Relaxed point defects in Fe5Ge (P-3m1)

Each is one defect in a periodic cell, named by the atoms that it adds and removes. Nearby atoms may have rearranged, and its site needn't be the most stable one. Unless it was free, the lattice is the bulk crystal's, which may come from another functional.

One Fe vacancy (Fe59Ge12, net moment 153.8 μB), relaxed in r2SCAN:
71
Lattice="8.1408 0 -5.0039 -4.0704 7.0501 -5.0039 4.0704 7.0501 5.0039" pbc="T T T"
Fe 4.077 7.064 -9.979
Ge 6.105 3.543 -7.487
Ge 4.074 7.206 -7.457
Ge 5.969 10.5 -7.457
Fe 2.064 5.913 -6.601
Fe 6.087 5.917 -6.608
Fe 4.081 4.682 -5.861
Fe 2.116 8.267 -5.891
Fe 6.029 8.274 -5.891
Fe 6.114 3.512 -4.975
Fe 4.073 7.007 -4.975
Fe 0.043 7.063 -5.043
Fe 6.142 10.599 -4.975
Fe 4.07 9.4 -4.154
Fe 4.063 2.322 -4.148
Fe 8.141 2.35 -4.102
Fe -2.007 5.883 -4.148
Fe 2.047 5.863 -4.135
Fe 6.11 5.88 -4.143
Fe 0.002 9.394 -4.143
Fe 8.146 9.416 -4.135
Fe 6.099 12.926 -4.143
Fe 6.083 1.157 -3.431
Fe 0.011 4.693 -3.409
Fe 4.108 4.667 -3.392
Fe 8.137 4.729 -3.431
Fe -2.008 8.214 -3.431
Fe 2.056 8.229 -3.428
Fe 6.092 8.242 -3.428
Fe 4.063 11.73 -3.428
Fe 8.151 11.8 -3.392
Ge 6.239 3.444 -2.453
Ge 2.051 3.517 -2.483
Ge 0.016 7.049 -2.542
Ge 4.083 7.026 -2.49
Ge 8.134 7.065 -2.542
Ge 2.008 10.576 -2.49
Ge 6.12 10.598 -2.49
Fe 4.116 2.346 -1.604
Fe 0 2.35 -1.569
Fe 6.125 5.831 -1.597
Fe 10.149 5.838 -1.604
Fe 2.03 5.878 -1.602
Fe -0.047 9.406 -1.597
Fe 4.07 9.4 -1.607
Fe 8.141 9.394 -1.602
Fe 2.04 12.929 -1.602
Fe 2.049 1.174 -0.876
Fe 8.136 4.609 -0.887
Fe -0.006 4.712 -0.876
Fe 4.049 4.7 -0.857
Fe 2.029 8.234 -0.878
Fe 6.101 8.215 -0.878
Fe 10.169 8.213 -0.876
Fe 0.01 11.769 -0.857
Fe 4.082 11.751 -0.878
Fe 2.02 3.524 0.029
Fe 6.067 3.544 0.029
Fe 8.13 7.006 -0.039
Fe -0.033 7.081 -0.039
Fe 4.061 7.052 0.006
Fe 2.042 10.582 0.006
Fe 6.108 10.566 0.006
Fe 2.015 5.895 0.856
Fe 6.089 5.871 0.869
Fe 4.07 9.4 0.868
Fe 4.023 4.684 1.612
Fe 2.036 8.238 1.595
Fe 6.094 8.22 1.595
Ge 4.055 7.04 2.52
Ge 8.131 7.037 2.462

One Ge vacancy (Fe60Ge11, net moment 156.4 μB), relaxed in r2SCAN:
71
Lattice="8.1408 0 -5.0039 -4.0704 7.0501 -5.0039 4.0704 7.0501 5.0039" pbc="T T T"
Ge -0.021 7.046 -7.467
Fe 4.056 6.991 -7.526
Fe 2.029 5.9 -6.6
Fe 6.09 5.905 -6.599
Fe 4.051 9.354 -6.629
Fe 4.061 4.687 -5.916
Fe 1.99 8.227 -5.855
Fe 6.111 8.229 -5.859
Fe 4.054 7.04 -5.061
Fe 8.13 0.029 -4.982
Fe 6.087 3.539 -5.036
Fe -0.046 7.04 -4.968
Fe 8.142 7.092 -4.97
Fe 6.06 10.543 -5.035
Fe 8.119 2.379 -4.15
Fe 4.065 2.34 -4.128
Fe -2.122 5.815 -4.125
Fe 2.015 5.875 -4.132
Fe 6.097 5.887 -4.131
Fe -0.023 9.404 -4.127
Fe 4.05 9.386 -4.143
Fe 8.142 9.482 -4.117
Fe 6.177 12.859 -4.125
Fe 6.129 1.135 -3.375
Fe -0.054 4.703 -3.4
Fe 4.058 4.702 -3.429
Fe 8.128 4.709 -3.403
Fe -2.089 8.185 -3.382
Fe 2.016 8.223 -3.401
Fe 6.122 8.265 -3.395
Fe 4.114 11.739 -3.405
Ge 6.252 10.66 -2.556
Ge 10.022 10.663 -2.557
Ge 2.01 3.535 -2.523
Ge 6.089 3.523 -2.52
Ge 10.159 3.516 -2.515
Ge 8.14 7.033 -2.467
Ge -0.004 7.059 -2.467
Ge 4.072 7.062 -2.534
Ge 2.056 10.574 -2.516
Fe -0.047 2.388 -1.612
Fe 4.046 2.356 -1.596
Fe 2.038 5.881 -1.595
Fe 6.092 5.87 -1.594
Fe 10.181 5.858 -1.577
Fe 0 9.419 -1.582
Fe 4.111 9.415 -1.613
Fe 8.141 9.359 -1.575
Fe 2.011 12.915 -1.576
Fe 2.013 1.179 -0.861
Fe -0.001 4.73 -0.858
Fe 4.061 4.702 -0.865
Fe 8.127 4.69 -0.868
Fe 2.043 8.225 -0.866
Fe 6.118 8.207 -0.851
Fe 10.167 8.212 -0.851
Fe 4.063 11.755 -0.861
Fe -0.007 11.746 -0.836
Fe 2.02 3.534 -0.008
Fe 6.09 3.522 -0.009
Fe 4.072 7.047 0.003
Fe 8.16 7.025 0.039
Fe 2.072 10.546 -0.032
Fe 6.112 10.579 -0.034
Fe 2.031 5.884 0.878
Fe 6.108 5.864 0.878
Fe 4.086 9.4 0.859
Fe 4.065 4.705 1.614
Fe 6.102 8.22 1.609
Fe 2.017 8.265 1.605
Ge 4.053 7.072 2.528
